Relaxed crystal structures

Lu3Pt5 (P-62m), relaxed in r2SCAN:
{"group": "P-62m", "cell": {"a": 6.933, "c": 3.694}, "sites": [["Lu", "3f", 0.3725, 0, 0], ["Pt", "2d", "1/3", "2/3", 0.5], ["Pt", "3g", 0.7731, 0, 0.5]]}

La3Pt5 (P-62m), relaxed in r2SCAN:
{"group": "P-62m", "cell": {"a": 7.12, "c": 4.102}, "sites": [["La", "3f", 0.3585, 0, 0], ["Pt", "2d", "1/3", "2/3", 0.5], ["Pt", "3g", 0.7751, 0, 0.5]]}

Y3Pt5 (P-62m), relaxed in r2SCAN:
{"group": "P-62m", "cell": {"a": 6.986, "c": 3.819}, "sites": [["Y", "3f", 0.369, 0, 0], ["Pt", "2d", "1/3", "2/3", 0.5], ["Pt", "3g", 0.7736, 0, 0.5]]}

Er3Si5 (P-62m), relaxed in r2SCAN:
{"group": "P-62m", "cell": {"a": 6.518, "c": 4.121}, "sites": [["Er", "3f", 0.3535, 0, 0], ["Si", "2d", "1/3", "2/3", 0.5], ["Si", "3g", 0.7309, 0, 0.5]]}

Ca3Ag5 (P-62m), relaxed in r2SCAN:
{"group": "P-62m", "cell": {"a": 7.239, "c": 4.215}, "sites": [["Ca", "3f", 0.3727, 0, 0], ["Ag", "2d", "1/3", "2/3", 0.5], ["Ag", "3g", 0.7668, 0, 0.5]]}

Sc3Pt5 (P-62m), relaxed in r2SCAN:
{"group": "P-62m", "cell": {"a": 6.873, "c": 3.449}, "sites": [["Sc", "3f", 0.3782, 0, 0], ["Pt", "2d", "1/3", "2/3", 0.5], ["Pt", "3g", 0.7725, 0, 0.5]]}
